Relaxed point defects in LiNbSSe (R3m)

Each is one defect in a periodic cell, named by the atoms that it adds and removes. Nearby atoms may have rearranged, and its site needn't be the most stable one. Unless it was free, the lattice is the bulk crystal's, which may come from another functional.

Li in place of one Nb atom (Li13Nb11S12Se12, charge -1, atomic moments summing to 0.8 μB), relaxed in r2SCAN+rVV10:
48
Lattice="-6.8474 1.9767 -6.6404 -1.7118 -6.9183 -6.6404 -8.5592 0.9883 6.6404" pbc="T T T"
Li -8.56 -4.946 -13.055
Li -8.514 -4.929 -10.168
Se -11.977 -2.975 -8.492
Se -8.559 -2.902 -8.457
Li -10.218 -3.987 -6.711
Li -6.881 -3.973 -6.696
Li -13.722 -4.017 -6.598
Li -12.021 -1.013 -6.628
Li -8.579 -1.012 -6.634
S -3.385 -1.959 -5.163
S -11.95 -4.948 -5.126
S -8.548 -4.934 -5.122
S -5.121 -4.945 -5.1
S -1.714 -4.87 -5.101
S -13.731 -2.001 -5.087
S -10.314 -2.005 -5.122
S -6.841 -1.958 -5.094
S -8.634 0.947 -5.116
S -5.068 0.943 -5.101
Nb -10.269 -3.966 -3.555
Nb -6.845 -3.951 -3.558
Nb -12.01 -1.001 -3.551
Nb -8.629 -1.026 -3.563
Nb -10.344 1.948 -3.562
Nb -13.631 -4.003 -3.53
Nb -3.438 -3.867 -3.541
Nb -5.049 -1.048 -3.538
Nb -15.424 -0.913 -3.532
Se -6.85 -1.969 -1.856
Se -8.582 0.969 -1.875
Se -11.927 -4.954 -1.818
Se -8.541 -4.933 -1.836
Se -13.708 -1.991 -1.84
Se -10.295 -1.994 -1.842
Se -3.389 -1.969 -1.79
Se -5.066 0.943 -1.803
Se -15.381 1.033 -1.82
Se -12.004 0.972 -1.84
Li -6.845 0.064 -0.073
Li -11.937 -2.976 0.031
Li -8.623 -2.961 0.04
Li -13.673 0.039 0.032
Li -10.188 0.04 -0.048
Li -3.458 -0.01 0.009
S -8.543 -0.96 1.515
S -5.177 -1.011 1.514
Nb -10.268 0.003 3.095
Nb -6.85 0.014 3.085

Li in place of one Se atom (Li13Nb12S12Se11, charge -1), relaxed in r2SCAN+rVV10:
48
Lattice="-6.8474 1.9767 -6.6404 -1.7118 -6.9183 -6.6404 -8.5592 0.9883 6.6404" pbc="T T T"
Nb -8.553 -4.964 -10.174
Se -8.533 -2.97 -8.469
Se -11.974 -3.015 -8.448
Li -13.635 -4.002 -6.651
Li -10.291 -3.968 -6.665
Li -6.847 -3.993 -6.631
Li -3.412 -3.944 -6.616
Li -8.536 -1.017 -6.623
Li -5.169 -1.027 -6.616
Li -7.011 1.827 -6.536
S -8.575 -4.926 -5.155
S -10.295 -1.945 -5.157
S -12.029 -4.968 -5.141
S -5.098 -4.974 -5.136
S -1.643 -4.953 -5.133
S -6.855 -2.05 -5.102
S -13.71 -1.982 -5.106
S -3.424 -1.989 -5.091
S -8.567 0.935 -5.077
S -5.139 0.969 -5.106
Nb -10.331 -3.948 -3.674
Nb -6.842 -4.147 -3.564
Nb -8.594 -1.064 -3.553
Nb -13.701 -3.972 -3.539
Nb -3.415 -3.982 -3.548
Nb -15.39 -0.956 -3.517
Nb -11.987 -0.992 -3.539
Nb -5.16 -1.043 -3.533
Nb -10.254 1.958 -3.541
Se -11.906 -4.934 -1.823
Se -10.237 -2.08 -1.826
Se -6.893 -2.145 -1.814
Se -13.68 -1.984 -1.824
Se -3.415 -2.001 -1.828
Se -8.54 0.928 -1.833
Se -5.124 0.943 -1.824
Se -11.955 1.013 -1.803
Se -15.337 1.092 -1.8
Li -8.839 -4.463 -1.526
Li -5.146 -2.943 0.022
Li -10.293 -0.004 0.019
Li -6.831 0.04 0.03
Li -3.413 -0.041 0.009
Li -8.473 -2.631 0.197
S -5.158 -0.984 1.549
S -8.52 -0.888 1.606
Nb -10.293 0.028 3.112
Nb -6.754 0.15 3.137

Li in place of one Se atom (Li13Nb12S12Se11, charge -3), relaxed in r2SCAN+rVV10:
48
Lattice="-6.8474 1.9767 -6.6404 -1.7118 -6.9183 -6.6404 -8.5592 0.9883 6.6404" pbc="T T T"
Nb -8.555 -4.962 -10.178
Se -12.021 -2.98 -8.461
Se -8.553 -2.986 -8.437
Li -10.301 -3.987 -6.656
Li -13.702 -4.009 -6.622
Li -6.84 -3.992 -6.631
Li -11.995 -0.986 -6.594
Li -8.548 -0.996 -6.606
Li -5.103 -1.016 -6.61
Li -6.909 1.905 -6.599
S -12.032 -4.97 -5.157
S -5.08 -4.972 -5.194
S -10.305 -1.96 -5.169
S -6.821 -2.007 -5.19
S -1.655 -4.967 -5.125
S -8.57 -4.94 -5.135
S -13.72 -1.988 -5.102
S -3.421 -1.988 -5.09
S -8.581 0.925 -5.062
S -5.146 0.983 -5.126
Nb -10.333 -3.952 -3.642
Nb -6.795 -4.008 -3.646
Nb -8.542 -1.169 -3.568
Nb -10.332 2.008 -3.557
Nb -13.71 -3.972 -3.538
Nb -3.421 -3.997 -3.542
Nb -15.4 -0.973 -3.501
Nb -11.991 -1.001 -3.537
Nb -5.178 -1.036 -3.541
Se -8.587 0.908 -1.866
Se -11.934 -4.934 -1.822
Se -10.235 -2.09 -1.784
Se -6.889 -2.145 -1.757
Se -13.683 -1.996 -1.808
Se -3.433 -2.006 -1.828
Se -5.141 0.949 -1.805
Se -15.371 1.042 -1.772
Se -11.979 1 -1.785
Li -8.581 -4.263 -1.639
Li -11.941 -2.96 0.035
Li -3.405 -0.053 0.029
Li -10.265 -0.024 0.032
Li -6.861 0.028 0.026
Li -8.513 -2.727 0.288
S -5.181 -0.996 1.542
S -8.532 -0.9 1.601
Nb -10.283 0.017 3.115
Nb -6.807 0.101 3.154

Li in place of one Se atom (Li13Nb12S12Se11, charge -2, atomic moments summing to 0.7 μB), relaxed in r2SCAN+rVV10:
48
Lattice="-6.8474 1.9767 -6.6404 -1.7118 -6.9183 -6.6404 -8.5592 0.9883 6.6404" pbc="T T T"
Nb -8.559 -4.964 -10.17
Se -12.016 -2.987 -8.462
Se -8.553 -2.983 -8.441
Li -10.301 -3.983 -6.657
Li -13.685 -4.015 -6.613
Li -6.834 -3.984 -6.641
Li -11.993 -0.981 -6.593
Li -8.548 -0.996 -6.608
Li -5.115 -1.01 -6.62
Li -6.912 1.901 -6.597
S -5.073 -4.977 -5.187
S -6.827 -2.001 -5.167
S -12.03 -4.976 -5.145
S -1.66 -4.966 -5.114
S -8.566 -4.928 -5.149
S -13.714 -1.986 -5.091
S -10.299 -1.967 -5.148
S -3.425 -1.994 -5.096
S -8.572 0.932 -5.064
S -5.145 0.977 -5.108
Nb -6.784 -4.024 -3.658
Nb -10.324 -3.987 -3.632
Nb -8.543 -1.124 -3.556
Nb -10.306 2.008 -3.556
Nb -13.712 -3.974 -3.53
Nb -3.421 -3.994 -3.542
Nb -15.402 -0.981 -3.501
Nb -11.998 -0.999 -3.537
Nb -5.166 -1.032 -3.535
Se -8.578 0.918 -1.856
Se -11.939 -4.949 -1.82
Se -10.232 -2.097 -1.798
Se -6.882 -2.14 -1.793
Se -13.679 -1.99 -1.811
Se -3.434 -2.009 -1.822
Se -5.141 0.946 -1.809
Se -15.38 1.049 -1.784
Se -11.993 1.021 -1.809
Li -8.551 -4.294 -1.631
Li -11.945 -2.965 0.026
Li -3.408 -0.055 0.027
Li -10.279 -0.022 0.015
Li -6.862 0.029 0.024
Li -8.514 -2.729 0.274
S -5.184 -0.983 1.552
S -8.54 -0.913 1.602
Nb -10.298 0 3.121
Nb -6.855 0.137 3.15

Li in place of one S atom (Li13Nb12S11Se12, charge -1), loosely relaxed in r2SCAN+rVV10:
48
Lattice="-6.8474 1.9767 -6.6404 -1.7118 -6.9183 -6.6404 -8.5592 0.9883 6.6404" pbc="T T T"
Li -8.558 -4.925 -13.233
Nb -8.56 -4.933 -10.156
Se -8.527 -2.991 -8.375
Se -11.986 -2.928 -8.422
Li -10.675 -4.086 -6.783
Li -6.388 -4.003 -6.773
Li -13.763 -3.932 -6.62
Li -8.539 -0.865 -6.647
Li -8.541 -3.505 -5.623
S -10.291 -2.045 -5.162
S -6.783 -2.022 -5.178
S -12.02 -4.964 -5.1
S -5.089 -4.924 -5.103
S -1.7 -4.938 -5.072
S -13.704 -1.96 -5.096
S -3.417 -1.984 -5.068
S -5.149 0.989 -5.083
S -8.569 0.963 -5.045
Nb -8.534 -1.12 -3.552
Nb -11.985 -0.963 -3.56
Nb -10.337 -4.02 -3.523
Nb -6.787 -3.955 -3.524
Nb -3.408 -3.961 -3.494
Nb -13.71 -3.949 -3.525
Nb -15.413 -0.96 -3.525
Nb -5.144 -0.992 -3.522
Nb -10.32 2.048 -3.526
Se -8.552 -4.897 -1.854
Se -13.642 -1.925 -1.858
Se -8.581 0.936 -1.859
Se -12.002 -4.937 -1.778
Se -10.291 -1.981 -1.831
Se -6.825 -1.981 -1.791
Se -3.414 -1.966 -1.802
Se -15.377 1.023 -1.809
Se -12.013 1.01 -1.838
Se -5.142 0.991 -1.799
Li -8.569 -2.952 0.021
Li -5.163 -2.92 0.048
Li -13.652 0.019 0.033
Li -10.317 -0.034 0.005
Li -6.882 0.021 -0.013
Li -11.922 -2.952 0.06
Li -3.396 -0.018 0.062
S -8.568 -0.94 1.529
S -5.168 -0.914 1.531
Nb -10.278 0.015 3.119
Nb -6.909 0.095 3.08

Li in place of one S atom (Li13Nb12S11Se12, charge -3), loosely relaxed in r2SCAN+rVV10:
48
Lattice="-6.8474 1.9767 -6.6404 -1.7118 -6.9183 -6.6404 -8.5592 0.9883 6.6404" pbc="T T T"
Li -8.552 -4.941 -13.256
Nb -8.536 -4.929 -10.163
Se -12.025 -2.917 -8.464
Se -8.544 -2.981 -8.408
Li -10.579 -3.76 -6.728
Li -6.563 -3.793 -6.684
Li -13.733 -3.94 -6.632
Li -3.401 -3.936 -6.595
Li -11.954 -0.972 -6.589
Li -5.112 -0.984 -6.6
Li -8.547 -0.933 -6.601
Li -8.652 -4.986 -5.468
S -5.129 -4.919 -5.163
S -6.824 -1.98 -5.168
S -11.973 -4.922 -5.143
S -1.7 -4.947 -5.103
S -13.691 -1.975 -5.104
S -10.26 -1.977 -5.149
S -3.408 -1.969 -5.08
S -5.133 0.998 -5.104
S -8.575 0.978 -5.041
Nb -6.843 -3.943 -3.607
Nb -11.966 -0.977 -3.555
Nb -13.691 -3.964 -3.524
Nb -3.427 -3.977 -3.533
Nb -10.323 -3.911 -3.549
Nb -8.55 -1.087 -3.534
Nb -15.414 -0.976 -3.53
Nb -5.16 -0.978 -3.533
Nb -10.357 2.031 -3.535
Se -8.562 -4.948 -1.919
Se -3.396 -1.966 -1.862
Se -11.988 -4.942 -1.776
Se -13.667 -1.961 -1.834
Se -10.287 -1.967 -1.792
Se -6.828 -2.038 -1.817
Se -15.403 0.98 -1.78
Se -11.981 0.965 -1.792
Se -8.557 0.988 -1.822
Se -5.14 1.001 -1.764
Li -6.829 -0.355 -0.082
Li -8.568 -3.005 0.007
Li -10.287 -0.01 0.005
Li -3.371 -0.015 0.037
S -8.542 -0.985 1.5
S -5.126 -0.984 1.49
Nb -6.833 -0.063 3.087
Nb -10.217 0.038 3.092

Li in place of one S atom (Li13Nb12S11Se12, charge -2, atomic moments summing to 0.7 μB), loosely relaxed in r2SCAN+rVV10:
48
Lattice="-6.8474 1.9767 -6.6404 -1.7118 -6.9183 -6.6404 -8.5592 0.9883 6.6404" pbc="T T T"
Li -8.55 -4.939 -13.259
Nb -8.546 -4.934 -10.167
Se -12.014 -2.923 -8.469
Se -8.544 -2.981 -8.419
Li -10.596 -3.764 -6.724
Li -6.539 -3.779 -6.688
Li -13.737 -3.944 -6.63
Li -3.397 -3.946 -6.602
Li -11.957 -0.971 -6.579
Li -5.118 -0.975 -6.607
Li -8.545 -0.946 -6.601
Li -8.617 -4.972 -5.532
S -6.824 -1.979 -5.152
S -11.975 -4.94 -5.134
S -5.128 -4.922 -5.149
S -1.707 -4.946 -5.097
S -13.691 -1.974 -5.102
S -10.254 -1.993 -5.124
S -3.421 -1.975 -5.092
S -8.564 0.983 -5.052
S -5.136 0.993 -5.097
Nb -6.83 -3.94 -3.591
Nb -13.694 -3.962 -3.53
Nb -10.313 -3.96 -3.546
Nb -3.425 -3.963 -3.529
Nb -8.536 -1.056 -3.533
Nb -15.416 -0.978 -3.535
Nb -11.973 -0.98 -3.548
Nb -5.146 -0.983 -3.528
Nb -10.317 2.031 -3.534
Se -8.552 -4.94 -1.899
Se -11.986 -4.948 -1.792
Se -13.654 -1.952 -1.847
Se -10.274 -1.973 -1.807
Se -6.827 -2.028 -1.824
Se -3.406 -1.971 -1.835
Se -15.412 0.985 -1.795
Se -11.976 0.981 -1.806
Se -8.548 0.991 -1.814
Se -5.141 1.003 -1.776
Li -6.842 -0.372 -0.082
Li -8.574 -3.006 0.009
Li -10.295 -0.015 -0.003
Li -3.38 -0.009 0.037
S -8.557 -0.977 1.508
S -5.138 -0.966 1.518
Nb -10.262 0.011 3.096
Nb -6.871 -0.03 3.095

Nb in place of one Li atom (Li11Nb13S12Se12, charge +2, atomic moments summing to 1.7 μB), loosely relaxed in r2SCAN+rVV10:
48
Lattice="-6.8474 1.9767 -6.6404 -1.7118 -6.9183 -6.6404 -8.5592 0.9883 6.6404" pbc="T T T"
Nb -8.569 -4.948 -10.177
Se -11.962 -2.966 -8.478
Se -8.557 -2.966 -8.487
Li -10.267 -3.971 -6.622
Li -6.867 -3.966 -6.634
Li -13.621 -3.949 -6.641
Li -3.468 -3.911 -6.644
Li -8.589 -1.065 -6.637
Li -11.98 -0.986 -6.634
Li -5.122 -1.048 -6.642
S -11.975 -4.943 -5.091
S -8.555 -4.938 -5.092
S -5.133 -4.938 -5.109
S -1.711 -4.936 -5.088
S -13.693 -1.98 -5.116
S -10.281 -1.988 -5.096
S -6.843 -1.981 -5.107
S -3.415 -1.972 -5.103
S -8.569 0.98 -5.092
S -5.127 0.985 -5.088
Nb -13.703 -3.938 -3.553
Nb -15.396 -1.006 -3.556
Nb -10.275 -3.95 -3.543
Nb -6.836 -3.949 -3.548
Nb -3.44 -3.944 -3.546
Nb -11.996 -0.993 -3.541
Nb -8.567 -1.008 -3.545
Nb -5.137 -1.005 -3.545
Nb -10.294 1.983 -3.546
Se -11.992 -4.937 -1.822
Se -8.533 -4.926 -1.822
Se -13.696 -1.982 -1.832
Se -10.271 -1.977 -1.828
Se -6.834 -1.968 -1.84
Se -3.413 -1.976 -1.828
Se -15.406 0.97 -1.827
Se -11.981 0.985 -1.828
Se -8.567 0.98 -1.847
Se -5.13 0.982 -1.844
Li -8.517 -2.903 0
Li -10.264 0.003 0.009
Li -6.861 0.009 0.018
Li -3.503 0.011 0.002
Nb -15.395 2.962 -0.003
S -8.555 -0.982 1.549
S -5.149 -0.992 1.545
Nb -10.28 -0.004 3.092
Nb -6.847 0 3.096

Nb in place of one Li atom (Li11Nb13S12Se12, charge +4), loosely relaxed in r2SCAN+rVV10:
48
Lattice="-6.8474 1.9767 -6.6404 -1.7118 -6.9183 -6.6404 -8.5592 0.9883 6.6404" pbc="T T T"
Nb -8.572 -4.934 -10.262
Se -11.942 -2.954 -8.496
Se -8.586 -2.995 -8.539
Li -3.499 -3.847 -6.653
Li -10.271 -3.983 -6.6
Li -6.914 -3.983 -6.637
Li -13.528 -3.942 -6.632
Li -8.66 -1.124 -6.643
S -1.723 -4.923 -5.189
S -8.574 0.998 -5.179
S -5.13 0.995 -5.183
S -5.162 -4.923 -5.121
S -13.683 -1.954 -5.101
S -6.855 -1.993 -5.126
S -3.392 -1.946 -5.095
S -11.957 -4.939 -5.037
S -8.589 -4.942 -5.019
S -10.303 -2.011 -5.047
Nb -13.736 -3.93 -3.562
Nb -3.448 -3.94 -3.579
Nb -15.425 -1.016 -3.561
Nb -8.561 -0.998 -3.57
Nb -5.152 -0.996 -3.58
Nb -10.295 2 -3.562
Nb -10.288 -3.957 -3.45
Nb -6.837 -3.935 -3.533
Nb -12 -0.975 -3.511
Se -6.83 -1.935 -1.859
Se -8.547 1.004 -1.914
Se -5.181 0.994 -1.899
Se -12.072 -4.913 -1.753
Se -13.725 -1.984 -1.839
Se -3.45 -1.981 -1.833
Se -10.257 -1.934 -1.807
Se -15.435 0.907 -1.753
Se -11.951 1.003 -1.8
Se -8.487 -4.871 -1.736
Li -5.134 -2.941 0.022
Li -8.492 -2.795 0.014
Li -13.638 -0.107 -0.01
Li -10.24 0.031 0.034
Li -6.889 0.036 0.043
Li -3.6 0.008 -0.001
S -5.198 -0.969 1.598
S -8.558 -0.941 1.61
Nb -10.289 0.011 3.149
Nb -6.878 0.025 3.196
Nb -8.542 0.985 6.495

Nb in place of one Li atom (Li11Nb13S12Se12, charge -2), loosely relaxed in r2SCAN+rVV10:
48
Lattice="-6.8474 1.9767 -6.6404 -1.7118 -6.9183 -6.6404 -8.5592 0.9883 6.6404" pbc="T T T"
Nb -8.569 -4.932 -10.186
Se -12.011 -2.971 -8.44
Se -8.559 -2.965 -8.441
Li -3.414 -3.99 -6.59
Nb -17.08 -3.923 -6.587
Li -13.751 -3.925 -6.612
Li -10.272 -3.93 -6.628
Li -6.846 -3.934 -6.606
Li -8.545 -0.952 -6.622
Li -5.165 -0.955 -6.594
S -12.006 -4.924 -5.146
S -8.559 -4.923 -5.132
S -5.138 -4.943 -5.115
S -1.71 -4.927 -5.098
S -13.713 -1.977 -5.12
S -6.864 -1.951 -5.11
S -3.455 -1.976 -5.089
S -10.276 -1.949 -5.14
S -8.587 0.984 -5.136
S -5.141 1.007 -5.094
Nb -10.299 -3.912 -3.593
Nb -11.987 -0.977 -3.553
Nb -3.452 -3.962 -3.524
Nb -13.717 -3.933 -3.537
Nb -6.861 -3.941 -3.541
Nb -15.413 -0.996 -3.543
Nb -8.584 -0.98 -3.533
Nb -5.172 -0.978 -3.52
Nb -10.29 1.98 -3.539
Se -8.597 -4.951 -1.883
Se -15.405 1.018 -1.858
Se -11.971 -4.934 -1.842
Se -13.691 -1.96 -1.79
Se -10.294 -1.983 -1.816
Se -6.876 -1.981 -1.799
Se -3.409 -1.959 -1.813
Se -12.01 0.993 -1.821
Se -8.562 1 -1.799
Se -5.147 1.006 -1.796
Li -8.587 -3.02 0.03
Li -5.142 -2.957 0.002
Li -10.297 -0.001 0.008
Li -6.841 0.012 0.01
Li -3.39 0.023 0.022
S -8.571 -0.993 1.492
S -5.123 -0.987 1.5
Nb -6.84 -0.018 3.039
Nb -10.291 0.008 3.052

Nb in place of one Li atom (Li11Nb13S12Se12, charge +3, atomic moments summing to 0.9 μB), loosely relaxed in r2SCAN+rVV10:
48
Lattice="-6.8474 1.9767 -6.6404 -1.7118 -6.9183 -6.6404 -8.5592 0.9883 6.6404" pbc="T T T"
Nb -8.564 -4.931 -10.207
Se -11.959 -2.952 -8.488
Se -8.579 -2.972 -8.505
Li -3.488 -3.881 -6.655
Li -5.11 -1.068 -6.654
Li -10.279 -3.973 -6.609
Li -6.894 -3.968 -6.633
Li -13.571 -3.938 -6.639
Li -8.635 -1.084 -6.641
S -11.978 -4.933 -5.065
S -8.578 -4.935 -5.056
S -5.155 -4.927 -5.114
S -1.717 -4.916 -5.134
S -13.692 -1.963 -5.102
S -10.298 -1.992 -5.073
S -6.857 -1.98 -5.116
S -3.415 -1.959 -5.11
S -8.562 1.007 -5.122
S -5.123 0.99 -5.132
Nb -3.448 -3.934 -3.566
Nb -15.416 -1.014 -3.55
Nb -8.575 -1.003 -3.554
Nb -5.145 -0.995 -3.567
Nb -13.731 -3.931 -3.549
Nb -10.285 -3.947 -3.504
Nb -6.845 -3.935 -3.543
Nb -12.003 -0.978 -3.525
Nb -10.306 1.996 -3.549
Se -6.835 -1.946 -1.851
Se -8.561 0.998 -1.881
Se -5.158 0.989 -1.861
Se -12.031 -4.939 -1.794
Se -8.518 -4.89 -1.78
Se -13.708 -1.974 -1.834
Se -10.27 -1.954 -1.818
Se -3.437 -1.973 -1.834
Se -15.446 0.955 -1.797
Se -11.975 1 -1.812
Nb -10.238 -5.918 -0.04
Li -5.141 -2.946 0.015
Li -8.503 -2.838 0.005
Li -10.259 0.019 0.02
Li -6.883 0.027 0.034
Li -3.555 0.01 0.002
S -8.56 -0.964 1.58
S -5.179 -0.975 1.571
Nb -10.296 0.003 3.104
Nb -6.867 0.02 3.145

Nb in place of one Li atom (Li11Nb13S12Se12, charge +1, atomic moments summing to 2.5 μB), loosely relaxed in r2SCAN+rVV10:
48
Lattice="-6.8474 1.9767 -6.6404 -1.7118 -6.9183 -6.6404 -8.5592 0.9883 6.6404" pbc="T T T"
Nb -8.567 -4.945 -10.177
Se -11.976 -2.967 -8.462
Se -8.553 -2.973 -8.474
Nb -17.096 -3.952 -6.624
Li -10.267 -3.962 -6.626
Li -6.859 -3.96 -6.626
Li -13.652 -3.948 -6.637
Li -3.459 -3.925 -6.634
Li -11.978 -0.985 -6.633
Li -8.576 -1.042 -6.633
Li -5.13 -1.033 -6.632
S -11.984 -4.939 -5.106
S -8.552 -4.937 -5.104
S -5.133 -4.941 -5.108
S -1.713 -4.907 -5.09
S -13.694 -1.981 -5.114
S -10.274 -1.976 -5.107
S -6.845 -1.978 -5.106
S -3.43 -1.98 -5.097
S -8.595 0.966 -5.106
S -5.104 0.97 -5.084
Nb -10.278 -3.944 -3.561
Nb -3.446 -3.954 -3.532
Nb -13.703 -3.933 -3.541
Nb -6.837 -3.949 -3.546
Nb -15.393 -1.011 -3.545
Nb -11.99 -0.991 -3.544
Nb -8.562 -1.007 -3.535
Nb -5.148 -1.005 -3.53
Nb -10.29 1.988 -3.536
Se -8.55 -4.936 -1.853
Se -11.98 -4.944 -1.842
Se -13.686 -1.975 -1.821
Se -10.273 -1.981 -1.828
Se -6.842 -1.98 -1.824
Se -3.409 -1.974 -1.828
Se -15.405 0.985 -1.849
Se -11.985 0.986 -1.829
Se -8.557 0.986 -1.837
Se -5.135 0.99 -1.831
Li -8.53 -2.931 0.003
Li -10.272 -0.002 0.008
Li -6.853 0.007 0.013
Li -3.477 0.01 0.005
S -8.556 -0.993 1.533
S -5.135 -0.992 1.534
Nb -10.283 -0.006 3.077
Nb -6.844 -0.007 3.077

Nb in place of one Li atom (Li11Nb13S12Se12, charge -1, atomic moments summing to 0.9 μB), loosely relaxed in r2SCAN+rVV10:
48
Lattice="-6.8474 1.9767 -6.6404 -1.7118 -6.9183 -6.6404 -8.5592 0.9883 6.6404" pbc="T T T"
Nb -8.562 -4.928 -10.182
Se -12.001 -2.962 -8.447
Se -8.564 -2.964 -8.448
Li -3.433 -3.966 -6.608
Nb -17.097 -3.936 -6.607
Li -13.726 -3.936 -6.613
Li -10.272 -3.937 -6.627
Li -6.849 -3.937 -6.614
Li -8.552 -0.971 -6.617
Li -5.161 -0.976 -6.608
S -12.001 -4.926 -5.131
S -8.556 -4.923 -5.125
S -5.138 -4.936 -5.115
S -1.735 -4.903 -5.093
S -13.709 -1.973 -5.126
S -10.281 -1.955 -5.134
S -6.859 -1.958 -5.111
S -3.443 -1.971 -5.099
S -8.593 0.982 -5.12
S -5.127 0.972 -5.086
Nb -10.292 -3.916 -3.581
Nb -11.992 -0.978 -3.552
Nb -13.725 -3.924 -3.541
Nb -6.848 -3.938 -3.549
Nb -3.458 -3.945 -3.524
Nb -15.412 -1.007 -3.545
Nb -8.583 -0.995 -3.534
Nb -5.161 -0.996 -3.522
Nb -10.304 1.991 -3.537
Se -8.574 -4.937 -1.865
Se -15.404 1.003 -1.857
Se -11.981 -4.924 -1.846
Se -13.697 -1.964 -1.801
Se -10.295 -1.978 -1.816
Se -6.866 -1.978 -1.807
Se -3.411 -1.959 -1.811
Se -12.008 0.99 -1.818
Se -8.567 0.998 -1.817
Se -5.147 0.998 -1.805
Li -8.578 -2.985 0.029
Li -5.139 -2.953 0.002
Li -10.286 0.005 0.009
Li -6.847 0.014 0.01
Li -3.412 0.024 0.023
S -8.569 -0.99 1.509
S -5.132 -0.987 1.506
Nb -10.292 0.007 3.066
Nb -6.839 -0.01 3.054

Nb in place of one Se atom (Li12Nb13S12Se11, charge +1), loosely relaxed in r2SCAN+rVV10:
48
Lattice="-6.8474 1.9767 -6.6404 -1.7118 -6.9183 -6.6404 -8.5592 0.9883 6.6404" pbc="T T T"
Nb -8.561 -4.941 -10.144
Se -12.108 -2.985 -8.479
Se -8.569 -2.944 -8.449
Li -10.299 -3.94 -6.699
Li -6.816 -3.933 -6.706
Li -3.413 -3.953 -6.62
Li -12.01 -1.005 -6.635
Li -8.572 -0.97 -6.649
Li -5.128 -0.974 -6.614
Li -13.543 -4.021 -6.452
Li -6.978 1.904 -6.455
S -8.556 -4.945 -5.298
S -5.107 -4.97 -5.152
S -6.861 -1.939 -5.15
S -11.974 -4.988 -5.087
S -1.687 -4.94 -5.068
S -13.71 -1.987 -5.066
S -10.279 -1.952 -5.139
S -3.441 -1.985 -5.072
S -8.57 0.981 -5.062
S -5.12 1.014 -5.072
Nb -6.904 -3.988 -3.676
Nb -10.202 -3.978 -3.64
Nb -8.576 -1.003 -3.564
Nb -10.294 1.974 -3.566
Nb -13.672 -3.962 -3.502
Nb -3.459 -3.969 -3.531
Nb -15.406 -0.962 -3.504
Nb -11.983 -0.985 -3.54
Nb -5.168 -1.005 -3.53
Nb -8.523 -4.957 -1.801
Se -11.846 -4.945 -1.811
Se -6.923 -2.082 -1.847
Se -13.663 -1.96 -1.808
Se -10.216 -2.048 -1.847
Se -3.438 -1.988 -1.823
Se -8.585 0.971 -1.837
Se -5.118 0.966 -1.809
Se -15.341 1.099 -1.816
Se -12.019 1.073 -1.847
Li -6.851 -0.039 -0.069
Li -10.305 -0.012 0.006
Li -3.409 -0.019 -0.013
Li -8.572 -2.812 0.178
S -8.605 -0.963 1.544
S -5.111 -1.012 1.495
Nb -6.838 0.057 2.982
Nb -10.285 -0.005 3.121

Nb in place of one Se atom (Li12Nb13S12Se11, charge +3), relaxed in r2SCAN+rVV10:
48
Lattice="-6.8474 1.9767 -6.6404 -1.7118 -6.9183 -6.6404 -8.5592 0.9883 6.6404" pbc="T T T"
Nb -8.565 -4.927 -10.126
Se -12.187 -2.979 -8.447
Se -8.573 -2.932 -8.438
Li -10.289 -3.95 -6.701
Li -6.826 -3.919 -6.696
Li -3.427 -3.938 -6.594
Li -8.591 -0.981 -6.643
Li -5.12 -0.983 -6.59
Li -13.454 -4.015 -6.37
Li -7.026 1.934 -6.395
S -8.563 -4.973 -5.292
S -5.158 -4.933 -5.085
S -13.713 -1.998 -5.064
S -10.298 -1.985 -5.134
S -6.843 -1.93 -5.115
S -8.583 0.977 -5.052
S -5.111 1.056 -5.078
S -11.906 -4.961 -5.021
S -1.717 -4.931 -5.04
S -3.44 -1.969 -5.044
Nb -10.109 -3.944 -3.596
Nb -7 -3.936 -3.644
Nb -8.602 -1.011 -3.552
Nb -13.654 -3.96 -3.477
Nb -3.474 -3.944 -3.498
Nb -15.397 -0.975 -3.513
Nb -11.994 -0.997 -3.544
Nb -5.158 -0.964 -3.518
Nb -10.292 1.976 -3.547
Se -6.909 -2.029 -1.856
Nb -8.475 -5.478 -1.787
Se -11.78 -4.937 -1.777
Se -13.666 -1.956 -1.794
Se -10.244 -2.003 -1.825
Se -3.447 -1.965 -1.806
Se -8.6 0.975 -1.823
Se -5.116 0.996 -1.794
Se -15.329 1.102 -1.82
Se -12.034 1.097 -1.836
Li -6.848 -0.063 -0.131
Li -5.159 -2.992 -0.015
Li -10.295 0.009 0.025
Li -3.382 0.036 -0.025
Li -8.585 -2.926 0.08
S -8.663 -1.021 1.499
S -5.048 -1.035 1.451
Nb -6.839 -0.082 2.854
Nb -10.283 -0.006 3.145

Nb in place of one Se atom (Li12Nb13S12Se11, charge -1, atomic moments summing to 1.4 μB), loosely relaxed in r2SCAN+rVV10:
48
Lattice="-6.8474 1.9767 -6.6404 -1.7118 -6.9183 -6.6404 -8.5592 0.9883 6.6404" pbc="T T T"
Nb -8.537 -4.926 -10.12
Se -12.037 -2.955 -8.447
Se -8.519 -2.924 -8.427
Li -10.272 -3.942 -6.714
Li -13.688 -3.92 -6.574
Li -6.834 -3.95 -6.619
Li -3.411 -3.943 -6.592
Li -8.51 -0.954 -6.612
Li -5.123 -0.984 -6.593
Li -6.96 1.91 -6.34
S -12.029 -4.98 -5.175
S -8.565 -4.946 -5.218
S -10.239 -1.889 -5.208
S -5.124 -4.921 -5.097
S -1.686 -4.942 -5.061
S -13.688 -1.972 -5.084
S -6.823 -1.986 -5.1
S -3.427 -1.978 -5.084
S -5.126 1.012 -5.068
S -8.553 0.986 -5.023
Nb -10.339 -3.896 -3.729
Nb -11.95 -0.971 -3.564
Nb -13.664 -3.954 -3.537
Nb -6.924 -4.007 -3.543
Nb -3.415 -3.946 -3.507
Nb -8.541 -1.025 -3.545
Nb -5.128 -0.983 -3.507
Nb -15.389 -0.95 -3.534
Nb -10.288 2.007 -3.545
Nb -9.072 -5.224 -1.856
Se -10.222 -2.049 -1.868
Se -12.008 1.053 -1.869
Se -11.854 -4.944 -1.789
Se -13.648 -1.953 -1.829
Se -6.861 -2.046 -1.808
Se -3.397 -1.966 -1.813
Se -8.573 0.97 -1.82
Se -5.08 0.995 -1.787
Se -15.336 1.114 -1.79
Li -6.831 -0.012 -0.07
Li -5.146 -2.975 -0.012
Li -10.314 -0.023 -0.029
Li -3.366 0.019 0.028
Li -8.526 -2.962 0.079
S -5.039 -1.008 1.436
S -8.611 -0.999 1.472
Nb -6.818 -0.074 2.916
Nb -10.277 0.005 3.096
